Relaxed structures from a DFT study of these cases:
- a Ga dangling bond (backed by three N) with added H near the interface of SiO2 on GaN(1-100)
- a Ga dangling bond (backed by three N) near the interface of SiO2 on GaN(1-100)

They can include metastable forms and reference structures, such as a clean host or a free molecule. Learned potentials proposed many of the starting structures, and made any amorphous part.

A periodic cell (Ga80H5N80O70Si35, charge +1), relaxed in HSE06:
270
Lattice="12.7344 0 0 0 10.3688 0 -0.7418 0.9081 25.2844" pbc="T T T"
N 10.888 4.693 0.412
Ga 10.899 2.72 0.584
N 4.567 4.827 0.63
Ga 10.925 7.927 0.632
Ga 1.389 8.036 0.593
N 10.847 9.88 0.642
N 1.458 10.026 0.601
Ga 1.4 2.785 0.679
N 7.703 4.599 0.693
N 1.392 4.737 0.664
Ga 7.717 8.011 0.668
Ga 4.587 2.87 0.799
Ga 4.543 8.049 0.798
N 4.615 10.003 0.827
Ga 7.722 2.687 0.93
N 7.689 9.979 0.9
Ga 12.515 0.23 1.481
Ga 9.326 5.353 1.52
Ga 12.476 5.415 1.45
N 12.506 2.179 1.569
Ga 6.163 5.417 1.642
Ga 2.964 5.471 1.583
N 9.322 7.302 1.589
N 12.544 7.366 1.573
Ga 9.339 0.205 1.705
Ga 2.981 0.273 1.685
N 9.397 2.147 1.715
N 2.976 2.223 1.683
N 2.912 7.412 1.671
N 6.15 7.361 1.684
Ga 6.14 0.259 1.829
N 6.107 2.197 1.832
N 12.503 4.777 3.34
Ga 12.508 2.814 3.401
N 2.969 4.803 3.43
N 9.333 4.765 3.4
Ga 9.317 7.965 3.409
Ga 12.527 7.997 3.395
N 12.524 9.961 3.37
Ga 2.965 2.846 3.495
Ga 9.361 2.814 3.503
N 6.146 4.796 3.491
Ga 2.937 8.017 3.49
Ga 6.147 7.993 3.515
N 9.342 9.922 3.515
N 2.961 9.974 3.501
Ga 6.144 2.847 3.599
N 6.142 9.943 3.609
Ga 1.351 5.418 4.318
Ga 10.931 5.401 4.309
N 10.924 7.353 4.311
Ga 1.346 0.241 4.358
Ga 7.764 0.224 4.442
Ga 10.957 0.221 4.354
N 1.352 2.193 4.375
N 7.771 2.183 4.446
N 10.955 2.17 4.397
Ga 4.543 5.437 4.394
Ga 7.762 5.416 4.378
N 1.346 7.374 4.408
N 4.529 7.384 4.43
N 7.755 7.363 4.414
Ga 4.535 0.243 4.453
N 4.532 2.199 4.459
Ga 10.867 8.02 6.098
Ga 1.371 2.812 6.206
Ga 10.928 2.804 6.218
N 1.38 4.768 6.174
N 4.557 4.8 6.241
N 7.761 4.789 6.229
N 10.915 4.755 6.169
Ga 1.396 8.031 6.223
Ga 7.745 8.01 6.246
N 1.365 9.972 6.223
N 10.946 9.959 6.215
Ga 4.554 2.844 6.268
Ga 7.763 2.833 6.262
Ga 4.544 8.018 6.264
N 4.543 9.968 6.278
N 7.758 9.961 6.274
N 12.472 7.286 6.963
Ga 12.513 5.326 7.08
Ga 2.951 5.433 7.133
Ga 6.166 5.43 7.147
Ga 9.357 5.42 7.139
N 9.372 7.379 7.149
N 2.953 2.199 7.154
N 6.162 2.202 7.165
N 9.352 2.194 7.186
N 12.515 2.184 7.16
N 2.935 7.391 7.217
N 6.145 7.382 7.171
Ga 2.954 10.617 7.164
Ga 6.151 10.613 7.157
Ga 9.357 10.611 7.151
Ga 12.523 10.593 7.151
H 12.129 7.476 7.896
Ga -0.216 2.851 8.978
Ga 2.978 2.86 8.966
Ga 6.175 2.853 8.99
Ga 9.346 2.856 9.016
N -0.207 4.825 8.967
N 2.962 4.818 8.974
N 6.183 4.807 8.993
N 9.373 4.811 8.995
Ga 6.163 8.027 9.005
Ga 9.388 8.043 8.977
N -0.183 10.018 9.035
N 2.965 9.989 9.001
N 6.158 9.977 8.984
N 9.37 9.991 8.991
Ga 2.989 8.048 9.066
Ga -0.095 8.235 9.6
N 1.382 2.224 9.871
N 4.574 2.202 9.869
N 10.941 2.237 9.948
Ga 7.781 5.421 9.936
Ga 1.382 5.457 9.913
Ga 4.574 5.455 9.877
N 7.794 7.378 9.862
Ga 4.571 10.611 9.912
Ga 7.744 10.64 9.876
Ga 10.925 10.664 9.932
N 7.752 2.228 9.95
Ga 10.95 5.42 9.954
N 4.572 7.406 9.985
N 10.986 7.397 9.985
Ga 1.435 10.658 9.965
N 1.479 7.408 10.175
Ga 1.384 2.898 11.659
Ga 4.564 2.862 11.67
N 4.569 4.819 11.678
N 1.365 4.854 11.725
Ga 7.777 8.052 11.651
N 4.539 9.974 11.73
N 7.731 9.996 11.674
N 10.956 9.968 11.736
Ga 7.719 2.849 11.814
Ga 10.949 2.875 11.794
N 7.796 4.791 11.794
N 10.917 4.824 11.808
N 1.387 9.945 11.773
Ga 4.594 8.041 11.853
Ga 10.932 8.019 11.859
Ga 1.474 8.038 12.157
N 2.959 2.244 12.523
N -0.157 2.166 12.619
N 9.345 2.167 12.644
N 6.261 7.346 12.615
Ga 9.323 10.604 12.607
N 6.1 2.154 12.721
Ga 2.999 5.419 12.661
Ga 6.156 5.389 12.655
N 9.308 7.431 12.677
Ga -0.197 10.571 12.716
Ga 2.98 10.64 12.731
Ga 6.143 10.562 12.672
Ga -0.205 5.385 12.77
Ga 9.34 5.446 12.827
N -0.232 7.34 12.94
N 3.123 7.38 13.13
H 9.369 2.439 13.627
Si 2.903 2.875 14.171
O 5.992 4.418 14.176
O 2.885 4.459 14.157
O 6.098 9.545 14.184
O 9.163 9.79 14.195
H 2.887 10.275 14.205
Si 0.045 2.773 14.259
Si 5.766 2.849 14.332
O -0.18 4.351 14.26
Si 6.377 7.978 14.266
Si 9.211 8.2 14.285
O -0.211 9.624 14.277
O 9.46 5.045 14.596
Si 12.152 8.094 14.552
O 1.517 2.308 14.781
O 4.282 2.363 14.815
O 5.225 7.077 14.948
Si 3.653 7.486 14.92
O 7.828 7.62 14.911
O 10.605 7.78 14.953
O 11.658 1.93 15.05
O 6.68 2.162 15.431
O 3.71 8.924 15.694
O 0.163 7.395 15.783
O 2.858 6.454 15.858
Si 9.357 4.714 16.17
O 7.896 4.142 16.515
Si 11.362 2.292 16.597
O 10.377 3.536 16.582
Si 7.27 2.707 16.831
O 8.245 1.485 17.143
O 0.025 2.718 17.264
O 9.621 5.877 17.253
Si 3.902 9.173 17.306
O 10.769 1.026 17.391
Si 0.101 7.593 17.408
Si 2.792 6.42 17.493
O 0.399 9.169 17.599
O 2.792 10.298 17.65
O 1.252 6.593 17.947
O 3.636 7.715 17.97
O 5.287 9.637 18.019
O 6.29 2.953 18.069
Si 9.361 1.074 18.192
O 3.427 5.101 18.161
O 11.482 7.289 18.205
Si 1.444 9.997 18.495
Si 10.117 6.542 18.635
Si 0.434 2.513 18.813
O 9.029 10.02 18.792
O 0.821 0.977 19.072
O 1.644 3.479 19.105
O 8.937 7.514 19.14
O 9.425 2.23 19.32
Si 3.104 4.028 19.342
O 4.148 2.812 19.382
Si 5.731 2.564 19.524
Si 5.633 9.855 19.617
O 1.85 9.016 19.684
O 11.952 2.941 19.76
Si 8.555 8.905 19.839
O 6.04 1.027 19.852
O 10.43 5.601 19.936
O 6.944 8.991 20.053
Si 10.6 2.391 20.424
O 4.319 9.564 20.537
O 6.381 3.428 20.734
O 3.127 4.679 20.808
Si 2.923 8.78 20.845
O 3.311 7.236 20.918
O 10.901 0.912 20.96
O 8.161 5.328 21.154
O 5.475 5.827 21.23
O 9.427 9.103 21.205
Si 9.758 5.072 21.32
O 10.084 3.493 21.478
Si 6.687 4.792 21.537
Si 3.877 5.888 21.527
O 12.059 8.984 21.773
Si 10.716 9.909 21.787
O 2.063 9.153 22.149
O 10.336 5.749 22.709
Si 0.581 9.284 22.786
O 3.479 5.786 23.105
O 0.308 10.866 23.12
O 6.703 4.677 23.161
O 10.52 10.413 23.305
O 8.206 11.033 23.829
O 2.623 0.885 23.85
O 5.42 11.064 23.889
O 8.265 6.607 23.961
Si 9.871 6.455 24.096
O 5.623 6.811 24.138
O 0.55 8.421 24.147
Si 6.893 5.848 24.246
Si 9.74 1.026 24.279
Si 1.091 1.282 24.259
O 10.086 2.586 24.365
O 0.782 2.842 24.367
Si 4.032 6.611 24.364
O 10.445 7.907 24.365
H 6.993 8.74 24.438
Si 6.853 1.161 24.538
Si 4.025 1.294 24.5
O 4.071 2.886 24.548
O 3.468 8.086 24.525
O 6.943 2.732 24.655
H 0.685 5.978 24.983

A periodic cell (Ga80H5N80O70Si35, charge +1), relaxed in HSE06:
270
Lattice="12.7344 0 0 0 10.3688 0 -0.7418 0.9081 25.2844" pbc="T T T"
N 10.888 4.701 0.416
Ga 10.898 2.728 0.585
N 4.566 4.833 0.634
Ga 10.925 7.936 0.635
Ga 1.388 8.044 0.594
N 10.846 9.889 0.644
N 1.457 10.033 0.603
Ga 1.4 2.793 0.68
N 7.705 4.608 0.697
N 1.391 4.745 0.668
Ga 7.719 8.018 0.678
Ga 4.587 2.876 0.801
Ga 4.541 8.054 0.806
N 4.612 10.008 0.832
Ga 7.722 2.695 0.931
N 7.688 9.986 0.904
Ga 12.514 0.24 1.48
Ga 9.329 5.361 1.526
Ga 12.476 5.424 1.453
N 12.506 2.189 1.571
Ga 6.164 5.423 1.645
Ga 2.963 5.478 1.587
N 9.328 7.311 1.602
N 12.544 7.376 1.58
Ga 9.338 0.214 1.708
Ga 2.978 0.279 1.688
N 2.974 2.23 1.687
N 9.396 2.157 1.719
N 2.905 7.419 1.683
N 6.149 7.367 1.689
Ga 6.139 0.266 1.832
N 6.107 2.204 1.834
N 12.503 4.79 3.344
Ga 12.508 2.826 3.402
N 2.966 4.812 3.435
N 9.34 4.779 3.409
Ga 9.32 7.974 3.421
Ga 12.524 8.013 3.397
N 12.521 9.974 3.371
Ga 9.36 2.826 3.506
Ga 2.965 2.853 3.498
N 6.147 4.803 3.494
Ga 2.932 8.024 3.502
Ga 6.146 8 3.519
N 9.344 9.931 3.518
N 2.956 9.979 3.506
Ga 6.144 2.853 3.602
N 6.14 9.949 3.612
Ga 1.348 5.422 4.327
Ga 10.938 5.41 4.325
N 10.939 7.367 4.338
Ga 7.763 0.231 4.446
Ga 10.955 0.245 4.35
Ga 1.343 0.251 4.36
N 1.351 2.203 4.378
N 7.771 2.191 4.447
N 10.956 2.191 4.4
Ga 4.544 5.441 4.398
Ga 7.763 5.424 4.381
N 1.325 7.38 4.438
N 4.525 7.388 4.433
N 7.757 7.37 4.418
Ga 4.534 0.249 4.456
N 4.532 2.204 4.46
Ga 10.862 8.075 6.099
Ga 1.372 2.819 6.212
Ga 10.932 2.821 6.225
N 1.383 4.782 6.182
N 4.561 4.801 6.241
N 7.765 4.794 6.229
N 10.937 4.782 6.187
Ga 1.406 8.049 6.232
N 1.353 9.971 6.225
N 10.947 9.989 6.209
Ga 4.555 2.844 6.272
Ga 7.763 2.837 6.266
Ga 4.543 8.02 6.268
Ga 7.744 8.014 6.252
N 4.539 9.968 6.278
N 7.758 9.964 6.274
Ga -0.193 5.313 7.125
Ga 2.96 5.428 7.142
Ga 9.357 5.42 7.146
N 9.383 7.386 7.146
N 2.951 2.197 7.152
N 6.163 2.201 7.165
N 9.355 2.203 7.183
N 12.518 2.2 7.158
Ga 6.168 5.429 7.153
N 12.435 7.325 7.247
N 2.921 7.388 7.215
N 6.143 7.381 7.171
Ga 2.953 10.615 7.173
Ga 6.149 10.613 7.162
Ga 9.351 10.621 7.158
Ga 12.52 10.616 7.162
H 11.587 7.179 7.809
Ga -0.216 2.833 8.994
Ga 2.973 2.845 8.974
Ga 6.174 2.847 8.994
Ga 9.349 2.846 9.023
N -0.205 4.796 8.991
N 2.965 4.804 8.973
N 6.182 4.801 8.992
N 9.37 4.801 8.993
Ga 6.157 8.024 9.01
Ga 9.377 8.039 8.99
N -0.186 9.999 9.006
N 2.964 9.978 8.999
N 6.155 9.973 8.984
N 9.366 9.986 8.987
Ga 2.984 8.037 9.076
Ga -0.094 8.109 9.246
N 1.382 2.197 9.87
N 4.575 2.193 9.869
N 10.94 2.214 9.946
Ga 4.573 5.444 9.881
Ga 7.78 5.412 9.939
Ga 1.388 5.451 9.92
N 7.785 7.368 9.857
N 10.986 7.384 9.943
Ga 4.566 10.602 9.916
Ga 7.744 10.635 9.878
Ga 10.944 10.63 9.925
N 7.751 2.221 9.95
Ga 10.943 5.412 9.961
N 4.569 7.396 9.982
Ga 1.41 10.616 9.961
N 1.45 7.401 10.123
Ga 7.783 8.042 11.649
Ga 1.386 2.881 11.656
Ga 4.564 2.852 11.673
N 1.371 4.841 11.724
N 4.57 4.809 11.679
N 4.542 9.964 11.729
N 7.733 9.986 11.671
N 10.959 9.957 11.727
Ga 7.722 2.84 11.819
Ga 10.95 2.858 11.792
N 7.798 4.783 11.794
N 10.918 4.808 11.806
Ga 10.963 8.01 11.799
N 1.394 9.938 11.769
Ga 4.59 8.031 11.856
Ga 1.446 8.024 12.082
N 2.961 2.233 12.523
N -0.155 2.153 12.617
N 9.347 2.153 12.642
N 6.262 7.337 12.607
N 9.329 7.426 12.649
Ga 9.332 10.589 12.599
N 6.101 2.144 12.721
Ga 2.998 5.414 12.664
Ga 6.158 5.381 12.655
Ga -0.194 10.555 12.706
Ga 2.977 10.625 12.73
Ga 6.145 10.551 12.671
Ga -0.202 5.375 12.764
Ga 9.347 5.444 12.822
N -0.231 7.329 12.916
N 3.115 7.373 13.113
H 9.372 2.423 13.626
Si 2.904 2.865 14.17
O 2.889 4.449 14.158
O 5.995 4.408 14.175
O 6.105 9.535 14.182
O 9.168 9.776 14.187
H 2.898 10.274 14.207
Si 0.046 2.764 14.255
Si 5.766 2.84 14.333
O -0.178 4.342 14.254
Si 6.383 7.967 14.257
Si 9.224 8.185 14.261
O -0.215 9.614 14.269
Si 12.157 8.081 14.53
O 9.461 5.041 14.591
O 1.517 2.299 14.78
O 4.283 2.354 14.816
O 5.223 7.072 14.936
Si 3.65 7.483 14.904
O 7.838 7.602 14.887
O 10.611 7.759 14.937
O 11.658 1.928 15.053
O 6.678 2.155 15.435
O 3.711 8.917 15.688
O 2.86 6.45 15.848
O 0.167 7.388 15.767
Si 9.356 4.715 16.165
O 7.896 4.14 16.509
Si 11.365 2.298 16.598
O 10.379 3.541 16.584
Si 7.27 2.707 16.831
O 8.247 1.487 17.147
O 0.027 2.726 17.265
O 9.612 5.878 17.251
Si 3.903 9.166 17.299
O 10.773 1.034 17.398
Si 0.101 7.587 17.39
Si 2.791 6.416 17.482
O 0.401 9.162 17.589
O 2.793 10.292 17.645
O 1.251 6.587 17.935
O 3.634 7.709 17.966
O 5.287 9.633 18.016
O 6.295 2.958 18.072
Si 9.364 1.079 18.195
O 3.424 5.097 18.155
O 11.483 7.284 18.192
Si 1.443 9.992 18.486
Si 10.117 6.544 18.628
Si 0.435 2.51 18.811
O 9.034 10.027 18.799
O 0.818 0.972 19.061
O 1.647 3.47 19.114
O 8.941 7.519 19.139
O 9.425 2.236 19.324
Si 3.105 4.03 19.342
O 4.153 2.818 19.389
Si 5.736 2.567 19.525
Si 5.632 9.857 19.612
O 1.847 9.015 19.681
O 6.041 1.028 19.849
O 11.956 2.938 19.763
Si 8.556 8.909 19.839
O 10.43 5.607 19.934
O 6.944 8.994 20.051
Si 10.601 2.396 20.426
O 4.317 9.569 20.533
O 6.386 3.429 20.739
O 3.126 4.688 20.806
Si 2.921 8.785 20.841
O 3.314 7.244 20.925
O 10.897 0.917 20.968
O 8.162 5.333 21.158
O 5.476 5.829 21.233
O 9.425 9.105 21.209
Si 9.761 5.079 21.319
O 10.09 3.5 21.48
Si 6.689 4.795 21.539
Si 3.878 5.893 21.528
O 12.056 8.988 21.777
Si 10.713 9.913 21.79
O 2.061 9.161 22.147
O 10.336 5.758 22.71
Si 0.581 9.29 22.786
O 3.481 5.792 23.108
O 0.306 10.872 23.122
O 6.704 4.686 23.166
O 10.518 10.416 23.31
O 8.205 11.04 23.833
O 2.622 0.888 23.854
O 5.418 11.067 23.895
O 8.265 6.616 23.965
Si 9.871 6.462 24.096
O 5.622 6.82 24.145
Si 6.894 5.857 24.248
O 0.551 8.429 24.15
Si 9.739 1.032 24.279
Si 1.09 1.288 24.259
O 10.086 2.592 24.367
O 0.783 2.848 24.37
Si 4.031 6.617 24.367
O 10.448 7.913 24.373
H 7.006 8.741 24.449
Si 6.852 1.167 24.541
Si 4.023 1.298 24.503
O 3.461 8.09 24.536
O 4.069 2.89 24.551
O 6.941 2.738 24.658
H 0.685 5.987 24.986

A periodic cell (Ga80H5N80O70Si35, net moment 1 μB), relaxed in HSE06:
270
Lattice="12.7344 0 0 0 10.3688 0 -0.7418 0.9081 25.2844" pbc="T T T"
N 10.891 4.691 0.408
Ga 10.903 2.717 0.588
N 4.575 4.828 0.623
Ga 10.926 7.923 0.628
Ga 1.393 8.032 0.589
N 10.848 9.878 0.64
N 1.462 10.024 0.596
Ga 1.402 2.783 0.682
N 7.705 4.594 0.689
N 1.396 4.734 0.661
Ga 7.719 8.009 0.659
Ga 4.592 2.871 0.8
Ga 4.556 8.049 0.779
N 4.622 10.004 0.819
Ga 7.726 2.684 0.936
N 7.692 9.978 0.895
Ga 12.517 0.225 1.488
Ga 9.328 5.35 1.524
Ga 12.48 5.411 1.456
N 12.508 2.175 1.567
Ga 6.167 5.416 1.646
Ga 2.97 5.468 1.581
N 9.318 7.299 1.573
N 2.93 7.41 1.637
N 12.545 7.362 1.557
Ga 9.342 0.203 1.711
Ga 2.986 0.272 1.683
N 9.4 2.145 1.715
N 2.981 2.221 1.677
N 6.155 7.36 1.676
Ga 6.144 0.256 1.832
N 6.109 2.195 1.832
N 12.502 4.771 3.335
Ga 12.508 2.807 3.407
N 2.979 4.794 3.417
N 9.333 4.759 3.395
Ga 9.314 7.961 3.402
Ga 12.528 7.985 3.388
N 12.525 9.952 3.366
Ga 2.967 2.839 3.496
Ga 9.365 2.808 3.51
N 6.149 4.792 3.488
Ga 2.964 8.016 3.456
Ga 6.153 7.989 3.516
N 9.342 9.919 3.513
N 2.968 9.973 3.491
Ga 6.146 2.843 3.605
N 6.145 9.94 3.607
Ga 1.359 5.41 4.314
Ga 10.931 5.4 4.315
N 1.386 7.363 4.326
N 10.91 7.35 4.282
Ga 1.348 0.23 4.361
Ga 10.96 0.207 4.366
N 1.355 2.182 4.366
N 7.772 2.179 4.447
N 10.957 2.158 4.395
Ga 4.545 5.432 4.396
Ga 7.765 5.412 4.383
N 4.538 7.379 4.421
N 7.757 7.358 4.412
Ga 4.537 0.238 4.458
Ga 7.767 0.219 4.451
N 4.535 2.194 4.459
Ga 1.417 8.007 6.145
Ga 10.872 8.004 6.098
Ga 1.371 2.794 6.207
Ga 10.927 2.786 6.224
N 1.391 4.739 6.158
N 10.902 4.73 6.16
N 4.556 4.794 6.239
N 7.758 4.784 6.229
N 10.947 9.95 6.221
N 1.363 9.958 6.214
Ga 4.549 2.838 6.274
Ga 7.765 2.828 6.269
Ga 4.543 8.01 6.268
Ga 7.75 8.003 6.254
N 4.541 9.962 6.278
N 7.757 9.956 6.277
N 12.497 7.21 6.714
Ga 12.512 5.313 7.059
Ga 2.942 5.427 7.134
Ga 9.36 5.415 7.144
N 2.953 2.185 7.156
N 6.16 2.198 7.166
N 9.348 2.184 7.19
N 12.516 2.174 7.16
Ga 6.163 5.427 7.15
N 2.932 7.384 7.204
N 6.146 7.378 7.17
N 9.371 7.373 7.153
Ga -0.209 10.571 7.188
Ga 2.944 10.599 7.173
Ga 6.149 10.608 7.163
Ga 9.36 10.598 7.165
H -0.192 7.518 7.708
Ga -0.222 2.848 8.984
Ga 2.965 2.859 8.971
Ga 6.167 2.851 8.993
Ga 9.343 2.856 9.023
N -0.214 4.828 8.959
N 2.951 4.819 8.975
N 6.175 4.806 8.994
N 9.365 4.809 8.996
Ga 6.154 8.026 9.009
Ga 9.402 8.034 8.996
N 2.95 9.985 9.009
N 6.15 9.978 8.988
N 9.364 9.988 9.003
Ga 2.945 8.039 9.08
N -0.202 10.053 9.073
Ga -0.097 8.14 9.418
N 1.379 2.224 9.877
N 4.567 2.202 9.87
Ga 7.776 5.427 9.934
Ga 1.369 5.484 9.923
Ga 4.561 5.462 9.874
N 7.782 7.381 9.866
Ga 4.556 10.607 9.913
Ga 7.741 10.637 9.881
N 7.743 2.227 9.953
N 10.928 2.245 9.957
Ga 10.944 5.442 9.955
N 4.563 7.411 9.98
N 10.944 7.397 10.04
Ga 1.406 10.641 9.985
Ga 10.927 10.66 9.952
N 1.502 7.413 10.268
Ga 1.376 2.9 11.658
Ga 4.554 2.869 11.667
N 4.56 4.827 11.679
N 1.352 4.85 11.732
Ga 7.776 8.053 11.658
N 4.531 9.977 11.734
N 7.724 9.999 11.683
Ga 7.713 2.855 11.813
Ga 10.94 2.883 11.796
N 7.79 4.798 11.796
N 10.91 4.828 11.815
N 1.388 9.966 11.807
N 10.941 9.983 11.764
Ga 4.578 8.041 11.854
Ga 10.934 8.033 11.857
Ga 1.462 8.046 12.15
N 2.955 2.255 12.53
N -0.165 2.176 12.627
N 6.252 7.352 12.625
Ga 9.315 10.612 12.621
N 6.09 2.159 12.722
N 9.333 2.176 12.651
Ga 2.982 5.435 12.657
Ga 6.148 5.397 12.651
N 9.3 7.443 12.7
Ga -0.205 10.575 12.729
Ga 2.974 10.649 12.743
Ga 6.133 10.562 12.671
Ga -0.214 5.398 12.772
Ga 9.338 5.461 12.825
N -0.244 7.35 12.961
N 3.128 7.385 13.159
H 9.353 2.458 13.631
Si 2.9 2.891 14.17
O 5.997 4.426 14.177
O 2.888 4.474 14.16
O 6.089 9.551 14.191
O 9.145 9.803 14.214
H 2.928 10.311 14.226
Si 0.041 2.788 14.256
Si 5.761 2.858 14.326
O -0.19 4.365 14.27
Si 6.373 7.984 14.273
Si 9.203 8.211 14.297
O -0.227 9.636 14.302
O 9.449 5.042 14.6
Si 12.14 8.102 14.558
O 1.514 2.329 14.788
O 4.279 2.384 14.826
Si 3.656 7.483 14.921
O 7.82 7.633 14.932
O 5.231 7.086 14.977
O 10.593 7.795 14.979
O 11.659 1.944 15.058
O 6.68 2.171 15.426
O 3.701 8.921 15.708
O 0.154 7.4 15.793
O 2.861 6.456 15.874
Si 9.353 4.719 16.171
O 7.895 4.147 16.535
Si 11.361 2.303 16.599
O 10.373 3.544 16.599
Si 7.263 2.71 16.827
O 8.235 1.486 17.149
O 0.022 2.724 17.276
O 9.619 5.883 17.256
Si 3.901 9.171 17.311
O 10.766 1.035 17.395
Si 0.098 7.598 17.41
Si 2.79 6.426 17.502
O 0.397 9.175 17.61
O 2.796 10.301 17.666
O 1.25 6.601 17.958
O 3.634 7.718 17.99
O 5.288 9.636 18.024
O 6.275 2.948 18.063
Si 9.357 1.079 18.19
O 3.422 5.106 18.174
O 11.483 7.295 18.218
Si 1.444 10 18.502
Si 10.117 6.545 18.635
Si 0.429 2.514 18.821
O 9.031 10.024 18.795
O 0.822 0.98 19.081
O 1.637 3.482 19.119
O 8.937 7.516 19.146
O 9.419 2.232 19.323
Si 3.099 4.03 19.349
O 4.141 2.811 19.388
Si 5.725 2.564 19.52
Si 5.633 9.856 19.618
O 1.847 9.019 19.692
O 11.948 2.942 19.77
Si 8.557 8.909 19.841
O 6.036 1.028 19.856
O 10.428 5.601 19.936
O 6.946 8.996 20.057
Si 10.594 2.392 20.427
O 4.322 9.56 20.541
O 6.381 3.431 20.725
O 3.126 4.676 20.817
Si 2.924 8.779 20.848
O 3.309 7.234 20.922
O 10.896 0.913 20.96
O 8.159 5.33 21.15
O 5.474 5.827 21.226
O 9.428 9.105 21.207
Si 9.756 5.074 21.32
O 10.076 3.493 21.479
Si 6.686 4.791 21.533
Si 3.878 5.887 21.531
O 12.062 8.989 21.769
Si 10.717 9.911 21.79
O 2.067 9.156 22.151
O 10.339 5.749 22.705
Si 0.584 9.287 22.784
O 3.481 5.782 23.106
O 0.313 10.87 23.116
O 6.705 4.668 23.155
O 10.524 10.416 23.306
O 2.627 0.893 23.845
O 8.21 11.036 23.825
O 8.267 6.595 23.95
O 5.424 11.072 23.881
Si 9.872 6.451 24.096
O 5.631 6.801 24.123
O 0.55 8.421 24.14
Si 6.898 5.837 24.244
Si 9.742 1.026 24.283
Si 1.094 1.283 24.26
O 10.088 2.587 24.363
O 0.783 2.843 24.364
Si 4.042 6.609 24.361
O 10.438 7.908 24.353
H 6.982 8.746 24.426
Si 6.857 1.163 24.539
Si 4.03 1.3 24.497
O 4.077 2.891 24.543
O 3.491 8.091 24.499
O 6.949 2.734 24.657
H 0.685 5.975 24.98
